Relaxed point defects in CuYP2S6 (P21)

Each is one defect in a periodic cell, named by the atoms that it adds and removes. Nearby atoms may have rearranged, and its site needn't be the most stable one. Unless it was free, the lattice is the bulk crystal's, which may come from another functional.

One interstitial P atom (Cu6P13S36Y6, charge +2, atomic moments summing to 0.7 μB), loosely relaxed in r2SCAN:
61
Lattice="6.5124 7.3274 -0.09 6.3335 0 9.3706 6.6912 -7.3274 -9.5506" pbc="T T T"
Y 11.344 -2.077 -9.513
S 7.28 -5.196 -7.064
S 12.382 -1.699 -6.838
P 11.156 -0.165 -6.789
Cu 10.114 -4.644 -5.763
S 10.842 0.742 -4.968
S 9.16 -2.93 -4.749
P 7.366 0.198 -4.217
Cu 9.432 -0.739 -4.035
P 8.686 -3.819 -2.98
S 6.261 -1.177 -3.009
S 13.892 2.043 -3.023
P 8.637 3.447 -2.977
S 7.143 1.969 -2.829
S 12.483 -1.581 -2.621
P 14.196 -2.194 -1.854
P 7.768 -2.119 -1.867
S 15.707 -0.755 -1.816
S 10.189 2.891 -1.794
P 7.604 5.041 -1.777
S 10.232 -4.271 -1.722
S 9.29 -0.743 -1.696
S 2.661 -0.903 -1.64
S 12.223 -6.724 -0.31
S 12.221 0.621 -0.286
Y 14.872 1.632 -0.275
S 5.655 0.47 -0.171
S 7.095 -2.953 -0.144
Y 11.318 -2.101 -0.082
Y 1.829 1.61 -0.059
S 13.93 -3.032 -0.001
Y 8.31 1.479 -0.018
S 7.343 4.17 0.054
Y 4.392 -2.164 0.265
S 15.843 -0.583 1.441
P 11.933 -5.858 1.517
S 10.391 -4.43 1.476
S 9.371 -0.759 1.527
P 5.364 1.375 1.648
P 11.902 1.439 1.554
S 3.884 2.839 1.591
S 10.287 2.777 1.559
S 2.7 -0.599 1.697
S 13.582 2.217 2.267
S 7.08 1.987 2.425
S 12.274 -1.701 2.683
P 10.96 -0.236 2.706
S 5.556 -1.772 2.785
P 4.357 -0.201 2.849
Cu 16.469 2.692 3.589
Cu 9.827 2.649 3.769
S 10.445 0.633 4.499
S 4.028 0.7 4.639
S 8.81 -3.036 4.679
S 8.849 4.363 4.752
Cu 9.453 -1.052 5.524
Cu 9.502 6.352 5.544
S 7.195 1.969 6.611
P 8.456 3.482 6.552
S 12.257 5.68 6.809
S 10.053 3.018 7.755

One interstitial P atom (Cu6P13S36Y6, charge -2, atomic moments summing to 0.6 μB), loosely relaxed in r2SCAN:
61
Lattice="6.5124 7.3274 -0.09 6.3335 0 9.3706 6.6912 -7.3274 -9.5506" pbc="T T T"
P 5.664 -5.945 -7.902
S 7.363 -5.32 -7.101
S 12.423 -1.8 -6.942
P 11.204 -0.26 -6.842
Cu 9.924 -4.651 -5.814
S 10.836 0.582 -5.022
S 8.913 -3.025 -4.721
Cu 9.623 -1.007 -4.047
Cu 16.105 -0.941 -4.044
S 7.471 2.075 -3.033
P 8.783 3.555 -2.995
P 8.48 -3.879 -2.895
S 13.663 2.006 -2.88
S 12.382 -1.822 -2.769
S 5.867 -1.567 -2.56
P 14.106 -2.269 -1.918
S 15.566 -0.778 -1.868
P 7.656 5.147 -1.9
P 7.586 -2.167 -1.796
S 9.13 -0.775 -1.845
S 10.056 -4.396 -1.697
S 10.26 3.014 -1.699
S 2.665 -0.746 -1.624
S 12.304 -6.789 -0.371
S 12.219 0.24 -0.386
S 5.654 0.602 -0.214
Y 8.371 1.658 -0.165
S 13.821 -3.112 -0.077
Y 11.09 -2.166 -0.141
Y 1.88 1.589 -0.114
S 7.256 4.295 -0.092
Y 14.594 1.675 0.003
S 7.304 -2.953 0.077
Y 4.588 -2.156 0.072
S 15.945 -0.676 1.302
S 10.527 -4.534 1.437
S 9.197 -0.603 1.383
P 12.141 1.333 1.42
S 10.093 3.009 1.363
S 3.812 2.893 1.55
S 2.774 -0.627 1.586
P 5.346 1.47 1.603
S 7.035 2.154 2.354
P 10.833 -0.112 2.515
S 11.915 -1.782 2.587
S 14.263 2.744 2.72
S 5.629 -1.678 2.767
P 4.374 -0.166 2.77
P 13.733 0.766 2.894
Cu 9.801 2.775 3.535
Cu 16.358 2.542 3.566
S 10.476 0.808 4.332
S 3.932 0.718 4.564
S 8.829 4.385 4.691
S 9.361 -2.838 4.847
Cu 9.7 -0.781 5.618
S 7.224 1.933 6.513
P 8.444 3.479 6.473
S 12.304 5.777 6.64
S 10.07 3.026 7.649
Y 11.009 5.256 9.221

One interstitial S atom (Cu6P12S37Y6, charge +2), relaxed in r2SCAN:
61
Lattice="6.5124 7.3274 -0.09 6.3335 0 9.3706 6.6912 -7.3274 -9.5506" pbc="T T T"
P 5.534 -5.942 -7.736
S 7.255 -5.503 -6.63
P 10.967 -0.163 -6.634
S 12.657 -1.406 -6.368
Cu 10.072 -4.596 -5.81
S 13.628 0.058 -5.301
S 10.35 0.769 -4.969
S 9.011 -2.977 -4.74
Cu 15.598 -0.697 -4.369
Cu 9.528 -0.973 -3.935
P 8.627 -3.814 -2.912
S 7.329 2.023 -2.869
S 13.805 2.056 -2.919
P 8.583 3.534 -2.945
S 5.956 -1.573 -2.551
S 12.412 -1.64 -2.645
S 15.615 -0.773 -1.959
P 14.143 -2.255 -1.912
P 7.657 -2.182 -1.762
P 7.649 5.198 -1.803
S 10.212 -4.336 -1.723
S 2.723 -0.769 -1.683
S 9.182 -0.762 -1.728
S 10.184 3.075 -1.75
S 12.186 0.609 -0.345
Y 14.794 1.607 -0.287
S 12.35 -6.724 -0.159
S 5.69 0.654 -0.229
Y 2.055 1.565 -0.2
Y 8.36 1.625 -0.167
S 13.904 -3.128 -0.059
Y 11.215 -2.062 -0.084
Y 4.725 -2.058 -0.005
S 7.282 4.352 0.029
S 7.378 -3.048 0.075
S 15.985 -0.934 1.447
S 10.462 -4.459 1.546
S 9.355 -0.643 1.488
P 11.924 1.448 1.504
S 10.425 2.899 1.483
S 2.847 -0.586 1.554
P 5.44 1.499 1.613
S 3.945 2.981 1.551
S 13.674 2.01 2.256
S 7.147 2.113 2.383
S 12.231 -1.682 2.586
S 5.689 -1.65 2.724
P 10.956 -0.178 2.671
P 4.452 -0.13 2.764
Cu 16.283 2.816 3.574
Cu 9.886 2.676 3.666
S 10.581 0.706 4.473
S 4.014 0.749 4.562
S 8.791 4.344 4.626
S 8.764 -2.885 4.716
Cu 9.511 -0.93 5.484
P 8.406 3.474 6.417
S 7.191 1.932 6.563
S 12.331 5.898 6.712
S 10.088 3.019 7.524
Y 11.008 5.197 9.022

One interstitial S atom (Cu6P12S37Y6, charge -2), loosely relaxed in r2SCAN:
61
Lattice="6.5124 7.3274 -0.09 6.3335 0 9.3706 6.6912 -7.3274 -9.5506" pbc="T T T"
Y 11.435 -2.03 -9.464
P 5.687 -5.835 -7.751
S 7.405 -5.164 -7.037
S 12.623 -1.671 -6.716
P 11.35 -0.171 -6.644
Cu 10.094 -4.619 -5.763
S 10.849 0.721 -4.858
S 9.073 -2.981 -4.703
Cu 9.738 -0.973 -3.94
P 8.476 3.588 -3.043
P 8.641 -3.869 -2.894
S 13.935 1.908 -2.911
S 7.262 2.044 -2.937
S 12.556 -1.607 -2.683
S 5.878 -1.614 -2.61
S 10.118 3.213 -1.926
P 7.582 -2.229 -1.828
P 14.216 -2.238 -1.835
S 9.086 -0.804 -1.784
P 7.593 5.203 -1.816
S 10.254 -4.253 -1.698
S 2.661 -0.756 -1.693
S 15.756 -0.803 -1.733
S 11.146 0.853 -0.619
S 12.299 -6.704 -0.215
S 5.737 0.567 -0.192
Y 8.516 1.624 -0.202
S 13.878 -3.218 -0.066
Y 11.252 -1.889 -0.111
Y 1.94 1.589 -0.083
Y 14.947 1.615 -0.115
S 7.269 -3.079 0.002
Y 4.618 -2.141 0.024
S 7.337 4.32 0.006
S 13.34 -0.364 0.661
P 11.951 1.183 1.28
S 9.184 -0.717 1.542
S 10.321 2.924 1.464
S 10.46 -4.464 1.565
S 2.84 -0.595 1.592
S 16.053 -0.611 1.608
P 5.464 1.455 1.618
S 3.933 2.896 1.6
S 13.437 2.307 2.136
S 7.155 2.122 2.378
S 5.67 -1.704 2.747
P 10.799 -0.229 2.7
P 4.458 -0.163 2.78
S 11.898 -1.836 2.952
Cu 9.837 2.789 3.611
Cu 16.375 2.67 3.664
S 10.384 0.78 4.433
S 8.7 -2.916 4.597
S 4.041 0.717 4.581
S 8.934 4.427 4.77
Cu 9.399 -0.933 5.45
Cu 9.598 6.397 5.623
P 8.531 3.511 6.543
S 7.282 1.985 6.555
S 12.209 5.907 6.86
S 10.135 3.047 7.74

One interstitial S atom (Cu6P12S37Y6, charge -4), loosely relaxed in r2SCAN:
61
Lattice="6.5124 7.3274 -0.09 6.3335 0 9.3706 6.6912 -7.3274 -9.5506" pbc="T T T"
Y 11.413 -2.034 -9.531
P 5.732 -5.874 -7.706
S 7.487 -5.255 -7.009
S 12.619 -1.755 -6.735
P 11.358 -0.245 -6.632
Cu 9.977 -4.636 -5.765
S 10.833 0.591 -4.832
S 8.992 -3.061 -4.594
Cu 9.685 -1.052 -3.886
P 8.565 3.71 -3.077
S 7.369 2.138 -2.962
P 8.528 -3.952 -2.773
S 12.552 -1.753 -2.756
S 13.836 1.838 -2.816
S 5.798 -1.631 -2.619
P 14.229 -2.296 -1.876
S 10.133 3.308 -1.869
P 7.591 5.262 -1.85
P 7.463 -2.278 -1.783
S 15.747 -0.865 -1.786
S 8.965 -0.876 -1.746
S 2.657 -0.682 -1.682
S 10.121 -4.265 -1.518
S 11.004 0.701 -0.867
S 12.334 -6.74 -0.184
S 5.734 0.62 -0.177
Y 8.552 1.66 -0.226
S 13.905 -3.265 -0.094
Y 11.227 -1.868 -0.137
Y 1.954 1.568 -0.071
Y 4.554 -2.087 0.036
S 7.302 4.364 -0.046
S 7.164 -2.99 0.106
Y 14.82 1.78 0.346
S 13.396 -0.384 0.433
P 12.08 1.257 0.889
S 10.214 3.12 1.359
S 9.241 -0.612 1.544
S 16.074 -0.659 1.586
S 2.828 -0.577 1.634
P 5.449 1.491 1.634
S 3.9 2.916 1.607
S 10.623 -4.455 1.7
S 7.13 2.171 2.384
P 10.961 -0.069 2.545
S 13.842 2.243 2.679
S 5.678 -1.658 2.804
S 11.976 -1.734 2.811
P 4.456 -0.134 2.801
Cu 15.871 2.164 3.512
Cu 9.952 2.836 3.526
S 10.574 0.871 4.35
S 8.865 -2.748 4.646
S 4.001 0.731 4.598
S 8.955 4.385 4.728
Cu 9.53 -0.753 5.465
Cu 9.6 6.348 5.587
S 7.297 1.942 6.502
P 8.546 3.467 6.503
S 12.207 5.951 6.804
S 10.153 2.992 7.695

One interstitial S atom (Cu6P12S37Y6, charge +1, atomic moments summing to 0.7 μB), loosely relaxed in r2SCAN:
61
Lattice="6.5124 7.3274 -0.09 6.3335 0 9.3706 6.6912 -7.3274 -9.5506" pbc="T T T"
S 7.295 -5.089 -7.131
P 11.1 -0.088 -6.656
S 12.681 -1.436 -6.27
Cu 10.091 -4.59 -5.789
S 13.658 -0.096 -5.107
S 10.427 0.791 -4.969
S 9.016 -2.963 -4.736
Cu 15.608 -0.735 -4.344
Cu 9.576 -0.956 -3.935
P 8.614 -3.813 -2.918
S 7.36 2.006 -2.862
S 13.79 2.065 -2.912
P 8.606 3.527 -2.922
S 12.361 -1.658 -2.634
S 5.943 -1.563 -2.537
S 15.631 -0.76 -1.98
P 14.137 -2.221 -1.949
P 7.647 -2.186 -1.757
P 7.641 5.183 -1.796
S 10.21 -4.34 -1.748
S 9.176 -0.768 -1.722
S 2.673 -0.742 -1.651
S 10.207 3.08 -1.72
S 12.203 0.577 -0.335
Y 14.821 1.589 -0.289
S 12.258 -6.788 -0.24
S 5.712 0.65 -0.217
Y 8.367 1.626 -0.151
S 13.9 -3.021 -0.079
Y 11.189 -2.092 -0.077
Y 1.88 1.641 -0.105
Y 4.709 -2.039 0.006
S 7.258 4.352 0.044
S 7.354 -3.057 0.072
P 11.936 -5.85 1.541
S 10.363 -4.489 1.468
S 16.07 -0.889 1.461
S 9.344 -0.644 1.493
P 11.934 1.412 1.511
S 10.441 2.869 1.49
S 2.838 -0.566 1.557
P 5.438 1.503 1.619
S 3.963 2.995 1.574
S 13.678 1.984 2.262
S 7.15 2.107 2.396
S 12.21 -1.74 2.599
S 5.683 -1.648 2.718
P 10.961 -0.217 2.674
P 4.44 -0.126 2.766
Cu 16.275 2.796 3.538
Cu 9.913 2.616 3.67
S 10.598 0.659 4.482
S 4.018 0.735 4.568
S 8.855 4.275 4.64
S 8.796 -2.904 4.736
Cu 9.493 -0.936 5.523
P 8.4 3.458 6.435
S 7.133 1.958 6.572
S 12.311 5.819 6.702
S 10.034 2.982 7.598
Y 10.965 5.183 9.016

One interstitial S atom (Cu6P12S37Y6, charge -1, atomic moments summing to 0.7 μB), relaxed in r2SCAN:
61
Lattice="6.5124 7.3274 -0.09 6.3335 0 9.3706 6.6912 -7.3274 -9.5506" pbc="T T T"
Y 11.401 -2.055 -9.493
P 5.653 -5.85 -7.786
S 7.368 -5.214 -7.039
S 12.506 -1.679 -6.76
P 11.255 -0.161 -6.685
Cu 10.091 -4.635 -5.762
S 10.8 0.733 -4.9
S 9.081 -2.966 -4.728
Cu 9.734 -0.963 -3.951
P 8.496 3.552 -3.017
P 8.661 -3.842 -2.92
S 13.947 1.942 -2.939
S 7.292 2.002 -2.919
S 5.92 -1.59 -2.594
S 12.518 -1.599 -2.642
S 10.137 3.161 -1.863
P 7.633 -2.203 -1.822
P 14.201 -2.243 -1.831
S 9.152 -0.782 -1.774
S 15.746 -0.817 -1.773
P 7.597 5.166 -1.798
S 10.273 -4.255 -1.728
S 2.659 -0.783 -1.672
S 11.456 1.013 -0.583
S 12.263 -6.715 -0.248
S 5.749 0.579 -0.198
Y 8.486 1.61 -0.182
Y 14.952 1.64 -0.18
Y 11.241 -1.983 -0.081
Y 1.91 1.568 -0.083
S 13.886 -3.217 -0.049
S 7.329 -3.046 0.014
Y 4.673 -2.1 0.013
S 7.326 4.283 0.023
S 13.253 -0.318 0.515
P 11.868 1.398 1.421
S 10.443 -4.444 1.535
S 9.269 -0.675 1.514
S 15.963 -0.6 1.534
S 10.303 2.932 1.55
S 2.847 -0.627 1.585
P 5.449 1.446 1.623
S 3.914 2.874 1.594
S 13.478 2.336 2.191
S 7.146 2.1 2.383
S 5.692 -1.704 2.735
P 10.856 -0.209 2.726
P 4.455 -0.179 2.78
S 11.986 -1.8 2.916
Cu 16.372 2.691 3.636
Cu 9.819 2.741 3.705
S 10.424 0.744 4.479
S 8.736 -2.929 4.634
S 4.034 0.696 4.579
S 8.865 4.409 4.765
Cu 9.416 -0.953 5.486
Cu 9.572 6.369 5.588
P 8.485 3.49 6.544
S 7.24 1.963 6.565
S 12.22 5.851 6.851
S 10.099 3.03 7.727

One interstitial S atom (Cu6P12S37Y6, charge -3, atomic moments summing to 0.6 μB), loosely relaxed in r2SCAN:
61
Lattice="6.5124 7.3274 -0.09 6.3335 0 9.3706 6.6912 -7.3274 -9.5506" pbc="T T T"
Y 11.438 -2.038 -9.489
P 5.699 -5.85 -7.721
S 7.441 -5.206 -7.022
S 12.611 -1.695 -6.686
P 11.328 -0.201 -6.632
Cu 10.01 -4.633 -5.773
S 10.722 0.68 -4.878
S 8.992 -3.023 -4.671
Cu 9.663 -1.017 -3.929
P 8.536 3.641 -3.047
S 7.334 2.078 -2.937
P 8.586 -3.905 -2.85
S 13.908 1.857 -2.834
S 12.577 -1.64 -2.721
S 5.839 -1.627 -2.601
S 10.139 3.263 -1.874
P 7.53 -2.26 -1.803
P 14.234 -2.243 -1.849
S 9.037 -0.839 -1.761
S 15.774 -0.817 -1.751
P 7.605 5.227 -1.823
S 10.225 -4.237 -1.666
S 2.664 -0.716 -1.683
S 11.051 0.757 -0.715
S 12.317 -6.723 -0.19
S 5.745 0.592 -0.172
Y 8.556 1.637 -0.197
S 13.888 -3.221 -0.078
Y 11.25 -1.852 -0.122
Y 1.944 1.591 -0.072
Y 4.606 -2.121 0.042
Y 14.964 1.684 0.003
S 7.333 4.342 -0.005
S 7.237 -3.073 0.051
S 13.388 -0.327 0.546
P 12.058 1.245 1.152
S 10.32 3.039 1.433
S 10.531 -4.458 1.611
S 9.207 -0.675 1.563
S 2.846 -0.577 1.613
S 16.068 -0.645 1.57
P 5.468 1.479 1.635
S 3.923 2.911 1.607
S 7.151 2.157 2.395
S 13.691 2.31 2.373
P 10.883 -0.16 2.631
S 5.694 -1.666 2.782
P 4.466 -0.142 2.796
S 11.958 -1.793 2.862
Cu 15.731 2.249 3.387
Cu 9.914 2.805 3.587
S 10.483 0.808 4.405
S 8.781 -2.863 4.63
S 4.023 0.733 4.593
S 8.959 4.407 4.76
Cu 9.466 -0.868 5.466
Cu 9.609 6.378 5.608
S 7.285 1.982 6.548
P 8.545 3.501 6.537
S 12.216 5.919 6.849
S 10.149 3.022 7.727

Y in place of one Cu atom (Cu5P12S36Y7, charge +2), relaxed in r2SCAN:
60
Lattice="6.5124 7.3274 -0.09 6.3335 0 9.3706 6.6912 -7.3274 -9.5506" pbc="T T T"
S 7.23 -5.234 -7.041
S 12.365 -1.711 -6.725
P 11.049 -0.176 -6.74
S 10.639 0.74 -4.978
Y 11.845 -3.887 -4.844
S 9.199 -2.96 -4.765
Cu 9.658 -0.936 -3.945
S 13.866 2.013 -3.052
P 8.62 -3.82 -2.979
P 8.632 3.537 -2.969
S 12.439 -1.71 -2.895
S 7.419 1.985 -2.887
S 5.96 -1.488 -2.552
P 14.136 -2.279 -1.959
S 15.62 -0.835 -1.875
S 10.262 -4.325 -1.835
P 7.654 -2.172 -1.806
S 9.205 -0.774 -1.751
S 10.256 3.119 -1.783
P 7.63 5.131 -1.781
S 2.602 -0.715 -1.666
S 12.179 0.57 -0.36
S 12.207 -6.78 -0.287
Y 8.476 1.639 -0.253
Y 14.828 1.558 -0.289
S 13.762 -3.093 -0.132
S 5.791 0.733 -0.119
S 7.382 -3.061 0.016
Y 11.094 -2.093 -0.05
Y 4.724 -1.995 -0.007
Y 1.794 1.551 0.033
Y 4.684 5.186 -0.049
S 7.35 4.277 0.067
S 15.852 -0.716 1.391
P 11.888 -5.904 1.536
S 10.333 -4.508 1.464
S 9.278 -0.566 1.496
P 11.913 1.436 1.486
S 10.418 2.907 1.457
S 2.826 -0.623 1.604
S 3.792 2.941 1.605
P 5.316 1.568 1.675
S 13.638 2.04 2.234
S 12.117 -1.72 2.586
S 5.707 -1.591 2.717
P 10.91 -0.162 2.671
S 6.867 2.309 2.707
P 4.417 -0.109 2.792
Cu 9.909 2.695 3.647
Cu 16.342 2.742 3.579
S 10.552 0.715 4.477
S 3.943 0.761 4.583
S 8.82 -2.905 4.693
S 8.877 4.375 4.662
Cu 9.469 -0.917 5.51
Cu 9.561 6.348 5.517
S 7.03 2.023 6.335
P 8.433 3.449 6.43
S 12.224 5.696 6.815
S 9.952 2.872 7.642

Y in place of one Cu atom (Cu5P12S36Y7, charge -2), loosely relaxed in r2SCAN:
60
Lattice="6.5124 7.3274 -0.09 6.3335 0 9.3706 6.6912 -7.3274 -9.5506" pbc="T T T"
Y 11.401 -1.995 -9.471
Y 8.819 -5.287 -8.966
P 5.664 -5.745 -7.713
S 10.264 -3.663 -7.541
S 7.148 -4.878 -6.746
S 12.614 -1.462 -6.676
P 11.184 -0.044 -6.638
Y 11.794 -3.867 -5.351
S 10.696 0.752 -4.837
S 9.139 -3.119 -4.676
Cu 9.99 -1.161 -3.801
S 11.923 -2.327 -3.094
S 13.93 1.8 -3.03
P 8.634 -3.982 -2.9
S 7.261 2.037 -2.875
P 8.581 3.502 -2.945
S 5.87 -1.907 -2.713
P 13.813 -1.887 -2.162
P 7.558 -2.38 -1.815
S 10.182 2.917 -1.803
P 7.721 5.191 -1.799
S 9.012 -0.876 -1.748
S 2.72 -0.733 -1.698
S 10.162 -4.45 -1.627
S 16.167 -0.58 -1.64
S 12.116 0.525 -0.389
S 13.623 -2.913 -0.302
S 5.953 0.175 -0.309
Y 14.883 1.368 -0.28
Y 8.264 1.584 -0.199
S 12.592 -6.589 -0.074
Y 4.598 -2.186 -0.054
Y 11.021 -2.179 -0.131
S 7.246 -3.235 0.011
S 7.417 4.305 0.025
P 5.093 1.392 1.157
S 10.305 -4.501 1.5
S 9.204 -0.652 1.489
P 11.82 1.364 1.454
S 10.309 2.814 1.464
S 2.747 -0.621 1.614
S 15.943 -0.566 1.581
S 6.732 2.19 2.174
S 13.521 1.948 2.261
S 5.623 -1.746 2.636
S 12.071 -1.749 2.584
P 10.834 -0.221 2.639
P 4.461 -0.147 2.626
Cu 16.347 2.682 3.61
Cu 9.939 2.775 3.708
S 10.491 0.694 4.428
S 4.158 0.774 4.438
S 8.822 -2.967 4.703
S 9.205 4.595 4.76
Cu 9.539 -0.993 5.493
Cu 9.993 6.504 5.746
S 7.136 2.239 5.873
P 8.331 3.747 6.422
S 12.316 5.81 6.87
S 9.781 3.087 7.767

Y in place of one Cu atom (Cu5P12S36Y7, charge -4), loosely relaxed in r2SCAN:
60
Lattice="6.5124 7.3274 -0.09 6.3335 0 9.3706 6.6912 -7.3274 -9.5506" pbc="T T T"
Y 11.556 -1.661 -9.423
S 10.407 -3.691 -8.453
S 8.169 -5.761 -6.843
S 12.366 -1.341 -6.67
P 11.172 0.251 -6.725
Y 9.953 -4.27 -5.91
S 8.569 -2.205 -5.323
S 10.621 1.014 -4.896
Cu 9.438 -0.678 -4.079
P 8.795 -4.157 -3.207
S 13.795 1.876 -2.88
P 8.544 3.551 -2.866
S 7.224 2.085 -2.809
S 5.956 -1.704 -2.694
S 12.432 -1.656 -2.687
P 7.759 -2.361 -2.113
P 14.107 -2.334 -1.857
S 9.155 -0.806 -1.861
S 15.647 -0.898 -1.802
S 10.162 2.96 -1.776
S 10.249 -4.468 -1.647
S 2.795 -0.77 -1.562
P 7.723 5.203 -1.635
S 12.108 0.506 -0.333
Y 14.809 1.589 -0.302
S 7.438 -3.086 -0.18
Y 11.024 -2.198 -0.15
Y 4.872 -2.181 -0.078
S 5.69 0.514 -0.074
Y 8.235 1.567 -0.13
S 12.438 -6.362 -0.003
S 13.668 -3.104 -0.033
Y 2.142 1.673 0.144
S 7.4 4.325 0.167
S 9.19 -0.665 1.398
S 15.973 -0.297 1.369
S 10.307 2.83 1.414
S 10.031 -4.323 1.466
P 11.792 1.373 1.477
S 3.119 -0.986 1.646
P 12.009 -5.306 1.781
P 5.361 1.266 1.883
S 13.491 1.991 2.26
S 7.197 1.988 2.431
S 12 -1.742 2.614
P 10.768 -0.225 2.617
S 5.907 -2.174 2.757
P 4.743 -0.576 2.845
Cu 9.606 2.648 3.575
Cu 16.209 2.914 3.579
S 10.385 0.702 4.406
S 4.275 0.315 4.65
S 8.635 4.319 4.676
S 8.678 -2.847 4.806
Cu 9.425 -0.89 5.579
Cu 9.489 6.186 5.57
P 8.366 3.341 6.482
S 7.064 1.876 6.585
S 12.399 5.936 6.947
S 10.072 2.871 7.392

Y in place of one Cu atom (Cu5P12S36Y7, charge +1, atomic moments summing to 0.6 μB), loosely relaxed in r2SCAN:
60
Lattice="6.5124 7.3274 -0.09 6.3335 0 9.3706 6.6912 -7.3274 -9.5506" pbc="T T T"
P 5.572 -5.917 -7.821
S 7.23 -5.228 -7.014
S 12.393 -1.709 -6.733
P 11.058 -0.194 -6.735
S 10.617 0.708 -4.981
Y 11.806 -3.876 -4.865
S 9.124 -3.012 -4.772
Cu 9.894 -1.097 -3.867
S 13.82 1.968 -3.051
P 8.574 -3.862 -2.983
S 12.152 -1.877 -2.991
P 8.67 3.54 -2.96
S 7.445 1.998 -2.886
S 5.928 -1.51 -2.552
P 14.042 -2.061 -1.914
S 10.196 -4.372 -1.818
P 7.62 -2.205 -1.804
S 15.866 -0.76 -1.818
S 10.281 3.101 -1.767
P 7.675 5.143 -1.789
S 9.156 -0.804 -1.738
S 2.636 -0.696 -1.673
S 12.164 0.542 -0.37
S 12.255 -6.777 -0.27
Y 14.852 1.482 -0.318
Y 8.468 1.64 -0.238
S 13.725 -3.094 -0.134
Y 11.086 -2.135 -0.095
S 5.781 0.746 -0.143
Y 4.69 5.2 -0.07
S 7.343 -3.104 0.009
Y 4.718 -1.995 -0.008
Y 1.783 1.627 0.019
S 7.387 4.288 0.056
S 15.86 -0.752 1.413
S 10.332 -4.536 1.45
S 9.264 -0.577 1.48
P 11.909 1.413 1.476
S 10.425 2.901 1.464
S 2.835 -0.595 1.591
S 3.814 2.957 1.618
P 5.333 1.579 1.66
S 13.641 1.993 2.224
S 12.084 -1.732 2.59
S 5.712 -1.582 2.693
P 10.888 -0.169 2.661
S 6.899 2.303 2.679
P 4.425 -0.094 2.775
Cu 16.342 2.711 3.562
Cu 9.886 2.743 3.661
S 10.528 0.736 4.455
S 3.973 0.766 4.571
S 8.875 -2.916 4.699
S 8.873 4.441 4.681
Cu 9.506 -0.917 5.506
Cu 9.622 6.374 5.557
S 7.031 2.106 6.36
P 8.357 3.612 6.485
S 12.281 5.712 6.801
S 9.905 2.974 7.657

Y in place of one Cu atom (Cu5P12S36Y7, charge -1, atomic moments summing to 0.7 μB), loosely relaxed in r2SCAN:
60
Lattice="6.5124 7.3274 -0.09 6.3335 0 9.3706 6.6912 -7.3274 -9.5506" pbc="T T T"
Y 11.368 -2.026 -9.467
P 5.637 -5.734 -7.744
S 10.258 -3.669 -7.55
S 7.158 -4.928 -6.779
S 12.572 -1.445 -6.714
P 11.144 -0.021 -6.675
Y 11.806 -3.838 -5.314
S 10.645 0.774 -4.882
S 9.164 -3.081 -4.684
Cu 9.922 -1.114 -3.844
S 12.083 -2.018 -3.059
S 13.929 1.856 -3.022
P 8.66 -3.949 -2.905
S 7.249 2.042 -2.868
P 8.547 3.522 -2.944
S 5.893 -1.879 -2.708
P 13.991 -2.067 -2.045
P 7.59 -2.339 -1.824
S 9.045 -0.84 -1.755
S 10.151 2.957 -1.795
P 7.672 5.201 -1.78
S 10.231 -4.425 -1.683
S 2.67 -0.715 -1.679
S 15.908 -0.729 -1.745
S 12.154 0.536 -0.384
S 5.954 0.169 -0.293
Y 14.869 1.476 -0.265
S 13.655 -2.99 -0.226
Y 8.258 1.601 -0.189
S 12.505 -6.6 -0.118
Y 4.616 -2.181 -0.054
Y 11.047 -2.137 -0.129
S 7.299 -3.187 0.011
S 7.368 4.306 0.043
Y 2.172 1.93 0.593
P 5.095 1.352 1.198
S 10.306 -4.452 1.497
S 9.236 -0.639 1.487
S 15.924 -0.523 1.491
P 11.847 1.381 1.459
S 10.324 2.819 1.456
S 2.77 -0.688 1.653
S 6.718 2.193 2.202
S 13.546 1.995 2.255
S 12.106 -1.74 2.569
P 10.865 -0.215 2.641
S 5.67 -1.778 2.657
P 4.49 -0.196 2.665
Cu 16.311 2.729 3.598
Cu 9.965 2.735 3.692
S 10.521 0.68 4.441
S 4.152 0.76 4.452
S 8.786 -2.935 4.711
S 9.172 4.514 4.754
Cu 9.492 -0.959 5.506
Cu 9.934 6.45 5.679
S 7.089 2.173 5.943
P 8.386 3.608 6.423
S 12.252 5.794 6.879
S 9.843 2.978 7.748

Y in place of one Cu atom (Cu5P12S36Y7, charge -3, atomic moments summing to 0.6 μB), loosely relaxed in r2SCAN:
60
Lattice="6.5124 7.3274 -0.09 6.3335 0 9.3706 6.6912 -7.3274 -9.5506" pbc="T T T"
Y 11.518 -1.694 -9.455
S 10.424 -3.76 -8.453
S 8.169 -5.781 -6.929
P 11.114 0.213 -6.773
S 12.33 -1.357 -6.708
Y 10.134 -4.595 -6.019
S 8.762 -2.492 -4.95
S 10.556 0.996 -4.95
Cu 9.474 -0.657 -4.001
P 8.663 -3.913 -3.254
S 13.716 2.045 -2.994
P 8.547 3.55 -2.854
S 7.223 2.087 -2.794
S 12.419 -1.598 -2.724
S 5.922 -1.584 -2.619
P 7.684 -2.258 -1.974
P 14.089 -2.292 -1.905
S 10.213 -4.31 -1.81
S 15.628 -0.853 -1.845
S 9.122 -0.738 -1.787
S 10.159 2.968 -1.75
P 7.71 5.198 -1.626
S 2.773 -0.762 -1.542
Y 14.824 1.616 -0.395
S 12.148 0.524 -0.349
Y 11.059 -2.156 -0.172
S 12.347 -6.366 -0.066
S 7.409 -3.063 -0.102
S 13.677 -3.081 -0.078
Y 8.23 1.578 -0.098
Y 4.83 -2.181 -0.037
S 5.636 0.565 -0.021
Y 2.072 1.717 0.032
S 7.383 4.329 0.181
S 10.028 -4.322 1.399
S 9.26 -0.683 1.439
S 15.894 -0.348 1.358
S 10.334 2.812 1.432
P 11.838 1.376 1.476
P 11.947 -5.343 1.736
S 3.121 -1.073 1.732
P 5.407 1.219 1.966
S 13.549 2.001 2.225
S 7.25 1.923 2.487
S 12.081 -1.76 2.617
P 10.846 -0.233 2.639
S 5.961 -2.222 2.781
P 4.775 -0.655 2.866
Cu 16.142 2.908 3.522
Cu 9.645 2.626 3.598
S 10.451 0.689 4.429
S 8.624 4.319 4.629
S 4.316 0.253 4.678
S 8.696 -2.846 4.821
Cu 9.436 -0.885 5.591
Cu 9.479 6.159 5.553
P 8.355 3.38 6.445
S 7.073 1.894 6.582
S 12.389 5.924 6.946
S 10.053 2.942 7.392
